Relaxed crystal structures

InAlSe2 (I4/mcm), relaxed in HSEsol:
{"group": "I4/mcm", "cell": {"a": 7.99, "c": 6.217}, "sites": [["In", "4a", 0, 0, 0.25], ["Al", "4b", 0, 0.5, 0.25], ["Se", "8h", 0.1617, 0.6617, 0]]}

InAlSeS2 (Cmc21), relaxed in r2SCAN:
{"group": "Cmc2_1", "cell": {"a": 3.857, "b": 20.195, "c": 6.222}, "sites": [["In", "4a", 0, 0.1704, 0], ["Al", "4a", 0, 0.3784, 0.0574], ["Se", "4a", 0, 0.0667, 0.7056], ["S", "4a", 0, 0.2795, 0.2388], ["S", "4a", 0, 0.3853, 0.7009]]}

InAlSeS2 (Cc), relaxed in r2SCAN:
{"group": "Cc", "cell": {"a": 11.982, "b": 6.823, "c": 7.249, "beta": 123.09}, "sites": [["In", "4a", 0, 0.0757, 0], ["Al", "4a", 0.3623, 0.0773, 0.0908], ["Se", "4a", 0.169, 0.1218, 0.4531], ["S", "4a", 0.4866, 0.0471, 0.4679], ["S", "4a", 0.8363, 0.0957, 0.5581]]}

GaAlSeS2 (Cc), relaxed in r2SCAN:
{"group": "Cc", "cell": {"a": 11.311, "b": 6.555, "c": 7.058, "beta": 118.5}, "sites": [["Ga", "4a", 0, 0.0666, 0], ["Al", "4a", 0.3779, 0.0693, 0.1623], ["Se", "4a", 0.1912, 0.133, 0.5954], ["S", "4a", 0.5102, 0.081, 0.5368], ["S", "4a", 0.864, 0.0824, 0.6239]]}
